Relaxed structures: Pnma ZrPtGe(100) on Pm-3m LaMg(100)

1 cell of ZrPtGe(100) on 2 of LaMg(100), with [010] along [010]; the film is strained by +3.1% and −0.4% in the plane and −1.1% along its normal. The learned potential PET-MAD placed the film on the substrate, for up to three pairs of terminations. DFT then relaxed up to 6 Å on each side of the interface, with the rest of the substrate held and the rest of the film rigid, and the same atoms of each slab alone.

The interface (8 Ge, 6 La, 6 Mg, 8 Pt and 8 Zr atoms), relaxed in r2SCAN+rVV10:
36
Lattice="3.9634 0 0 0 7.9269 0 0 0 38.4" pbc="T T F"
Mg 1.984 1.974 7.31
Mg 1.984 5.938 7.31
La 0 3.959 9.284
La 0 7.923 9.284
Mg 1.984 1.979 11.268
Mg 1.984 5.942 11.268
La 0.006 3.94 13.169
La 3.918 0.018 13.281
Mg 1.95 2.074 15.126
Mg 1.944 5.876 15.07
La 3.584 4.101 17.472
La 1.365 7.867 17.745
Pt 1.475 2.804 19.329
Ge 1.517 5.37 19.522
Ge 3.432 1.272 19.589
Pt 3.48 6.71 20.333
Zr 3.472 3.802 21.128
Zr 1.47 0.771 21.536
Pt 1.475 5.688 22.271
Ge 3.456 7.155 22.921
Ge 1.482 3.196 22.997
Pt 3.461 1.706 23.64
Zr 3.459 4.752 24.425
Zr 1.478 7.663 24.812
Pt 1.476 2.793 25.585
Ge 3.458 1.306 26.232
Ge 1.477 5.269 26.304
Pt 3.462 6.766 26.85
Zr 3.453 3.657 27.806
Zr 1.474 0.833 28.095
Pt 1.475 5.596 28.872
Ge 3.454 7.13 29.359
Ge 1.473 3.119 29.948
Pt 3.454 1.599 30.251
Zr 3.454 4.813 30.849
Zr 1.47 7.765 31.133

The strained slab of Pnma ZrPtGe(100) alone (8 Ge, 8 Pt and 8 Zr atoms), relaxed in r2SCAN+rVV10:
24
Lattice="3.9634 0 0 0 7.9269 0 0 0 25.6" pbc="T T F"
Ge 3.413 1.218 6.949
Pt 1.431 2.844 6.856
Ge 1.431 5.414 7.229
Pt 3.413 6.754 7.95
Zr 3.413 3.715 8.567
Zr 1.432 0.841 8.95
Pt 1.432 5.679 9.853
Ge 3.414 7.189 10.433
Ge 1.431 3.214 10.507
Pt 3.413 1.722 11.15
Zr 3.413 4.788 11.93
Zr 1.432 7.699 12.318
Pt 1.43 2.83 13.09
Ge 3.412 1.342 13.738
Ge 1.431 5.306 13.809
Pt 3.416 6.803 14.356
Zr 3.407 3.694 15.312
Zr 1.428 0.87 15.601
Pt 1.429 5.633 16.377
Ge 3.408 7.167 16.864
Ge 1.427 3.156 17.453
Pt 3.408 1.636 17.756
Zr 3.408 4.85 18.354
Zr 1.424 7.802 18.639

The interface (8 Ge, 6 La, 6 Mg, 8 Pt and 8 Zr atoms), relaxed in r2SCAN+rVV10:
36
Lattice="3.9634 0 0 0 7.9269 0 0 0 38.4" pbc="T T F"
Mg 1.984 1.974 7.417
Mg 1.984 5.938 7.417
La 0 3.959 9.392
La 0 7.923 9.392
Mg 1.984 1.979 11.376
Mg 1.984 5.942 11.376
La 0.003 4.015 13.27
La 0.003 7.861 13.425
Mg 1.984 2.17 15.101
Mg 1.985 5.549 15.653
La 0.003 0.048 16.908
La 0.002 3.448 17.787
Zr 1.984 6.273 18.897
Pt 1.984 1.338 19.301
Ge 0.003 7.85 20.032
Ge 1.985 3.77 20.064
Pt 0.003 5.289 20.785
Zr 0.003 2.315 21.524
Zr 1.985 7.325 21.955
Pt 1.985 4.253 22.71
Ge 0.004 5.74 23.345
Ge 1.984 1.792 23.409
Pt 0.001 0.302 24.072
Zr 0.003 3.354 24.841
Zr 1.986 6.265 25.229
Pt 1.983 1.396 26.001
Ge 0.001 7.836 26.619
Ge 1.986 3.878 26.705
Pt 0.006 5.345 27.365
Zr 0.003 2.377 28.129
Zr 1.984 7.206 28.53
Pt 1.989 4.363 29.263
Pt 0 0.389 30.137
Ge 0.004 5.87 30.191
Ge 1.984 1.821 30.366
Zr 0.002 3.406 31.093

The strained slab of Pnma ZrPtGe(100) alone (8 Ge, 8 Pt and 8 Zr atoms), relaxed in r2SCAN+rVV10:
24
Lattice="3.9634 0 0 0 7.9269 0 0 0 25.6" pbc="T T F"
Zr 1.987 6.26 6.742
Ge 0.005 7.856 7.456
Pt 1.987 1.328 7.689
Ge 1.986 3.786 7.74
Pt 0.005 5.299 8.504
Zr 0.005 2.411 9.321
Zr 1.987 7.295 9.689
Pt 1.987 4.31 10.456
Ge 0.006 5.747 11.125
Ge 1.986 1.794 11.201
Pt 0.003 0.305 11.842
Zr 0.005 3.358 12.611
Zr 1.988 6.269 12.998
Pt 1.985 1.399 13.771
Ge 0.003 7.84 14.389
Ge 1.988 3.882 14.475
Pt 0.008 5.349 15.135
Zr 0.005 2.38 15.899
Zr 1.986 7.209 16.299
Pt 1.991 4.367 17.033
Pt 0.002 0.392 17.907
Ge 0.006 5.873 17.961
Ge 1.986 1.825 18.136
Zr 0.004 3.41 18.862

The interface (8 Ge, 6 La, 6 Mg, 8 Pt and 8 Zr atoms), relaxed in r2SCAN+rVV10:
36
Lattice="3.9634 0 0 0 7.9269 0 0 0 35.84" pbc="T T F"
La 3.96 3.962 6.668
La 3.96 7.925 6.668
Mg 1.98 1.981 8.512
Mg 1.98 5.944 8.512
La 3.959 0.001 10.48
La 3.959 3.964 10.48
Mg 1.977 1.718 12.49
Mg 1.978 6.232 12.506
La 3.959 3.972 13.918
La 3.959 0.046 14.783
Mg 1.978 5.535 16.024
Mg 1.978 2.501 16.082
Ge 1.978 7.863 17.426
Ge 3.96 4.189 17.468
Pt 3.96 1.587 17.625
Pt 1.978 5.452 18.662
Zr 1.978 2.677 19.242
Zr 3.96 7.41 19.539
Pt 3.96 4.488 20.539
Ge 3.96 1.974 21.121
Ge 1.978 6.026 21.125
Pt 1.978 0.567 21.735
Zr 1.978 3.593 22.577
Zr 3.96 6.504 22.965
Pt 3.958 1.635 23.737
Ge 1.977 0.147 24.385
Ge 3.959 4.11 24.457
Pt 1.98 5.608 25.003
Zr 1.972 2.499 25.959
Zr 3.956 7.601 26.248
Pt 3.958 4.438 27.024
Ge 1.972 5.971 27.512
Ge 3.955 1.961 28.101
Pt 1.973 0.44 28.404
Zr 1.972 3.655 29.001
Zr 3.952 6.606 29.286
